Relaxed surfaces of Na2GeO3 (P31)

Miller indices refer to the conventional cell with roughly a = 6.1 Å, c = 7.9 Å. A slab's termination, or an adsorbate's site, needn't be the most stable one. Unless it was free, the lattice is the bulk crystal's, which may come from another functional.

A (10-10) slab (6 Ge, 12 Na and 18 O atoms), relaxed in PBEsol with the first 14 atoms held:
36
Lattice="6.0697 0 0 0 7.9474 0 0 0 25.2425" pbc="T T F"
O 4.886 7.319 10.769
Ge 3.221 7.767 10.837
O 1.264 4.67 10.908
Na 0.848 2.459 10.952
Na 5.132 5.108 11.107
O 2.324 7.496 12.282
Na 0.089 7.757 12.576
Na 3.847 2.638 12.666
Na 2.083 5.287 12.909
O 5.99 2.021 12.958
O 4.269 4.847 13.189
Na 3.175 7.936 14.316
O 2.511 2.198 14.42
Ge 0.811 2.468 14.366
Na 0.541 3.272 7.387
O 2.343 2.034 7.798
O 0.705 5.356 8.118
Na 0.911 0.439 8.513
Na 4.701 6.179 8.55
O 5.264 2.098 8.743
Ge 3.576 2.438 8.924
O 3.452 4.293 9.2
Ge 1.867 5.23 9.395
O 2.511 6.942 9.384
O 3.014 1.632 10.518
O 0.559 4.262 14.675
Ge 5.013 5.142 14.719
O 5.465 6.916 14.787
O 0.043 1.598 15.746
O 1.945 7.213 16.089
Na 4.044 2.425 16.186
O 4.145 4.709 16.165
Na 1.935 4.958 16.18
Ge 0.305 7.791 16.208
Na 3.704 6.657 17.441
O 5.535 7.664 17.676
